Relaxed crystal structures

Ti2TaMo2 (I4/mmm), relaxed in r2SCAN:
{"group": "I4/mmm", "cell": {"a": 3.214, "c": 16.034}, "sites": [["Ta", "2a", 0, 0, 0], ["Mo", "4e", 0, 0, 0.3985], ["Ti", "4e", 0, 0, 0.191]]}

Ti4TaIr (C2/m), relaxed in r2SCAN:
{"group": "C2/m", "cell": {"a": 9.606, "b": 4.455, "c": 5.565, "beta": 124.82}, "sites": [["Ti", "4i", 0.3185, 0, 0.6685], ["Ti", "4i", 0.3415, 0, 0.1831], ["Ta", "2a", 0, 0, 0], ["Ir", "2c", 0, 0, 0.5]]}

Ti4TaIr (P4/mmm), relaxed in r2SCAN:
{"group": "P4/mmm", "cell": {"a": 3.042, "c": 10.663}, "sites": [["Ir", "1a", 0, 0, 0], ["Ti", "2h", 0.5, 0.5, 0.149], ["Ti", "2g", 0, 0, 0.3172], ["Ta", "1d", 0.5, 0.5, 0.5]]}

Ti3Re2Cd (P4/mmm), relaxed in r2SCAN:
{"group": "P4/mmm", "cell": {"a": 3.161, "c": 9.785}, "sites": [["Ti", "1a", 0, 0, 0], ["Ti", "2g", 0, 0, 0.3026], ["Re", "2h", 0.5, 0.5, 0.1617], ["Cd", "1d", 0.5, 0.5, 0.5]]}

Ti4TaV (C2/m), relaxed in r2SCAN:
{"group": "C2/m", "cell": {"a": 9.681, "b": 4.595, "c": 5.601, "beta": 124.42}, "sites": [["Ti", "4i", 0.3245, 0, 0.667], ["Ti", "4i", 0.3416, 0, 0.1777], ["Ta", "2a", 0, 0, 0], ["V", "2c", 0, 0, 0.5]]}

Ti4TaMo (C2/m), relaxed in r2SCAN:
{"group": "C2/m", "cell": {"a": 9.658, "b": 4.556, "c": 5.59, "beta": 124.65}, "sites": [["Ti", "4i", 0.3065, 0, 0.6599], ["Ti", "4i", 0.3465, 0, 0.188], ["Ta", "2a", 0, 0, 0], ["Mo", "2c", 0, 0, 0.5]]}
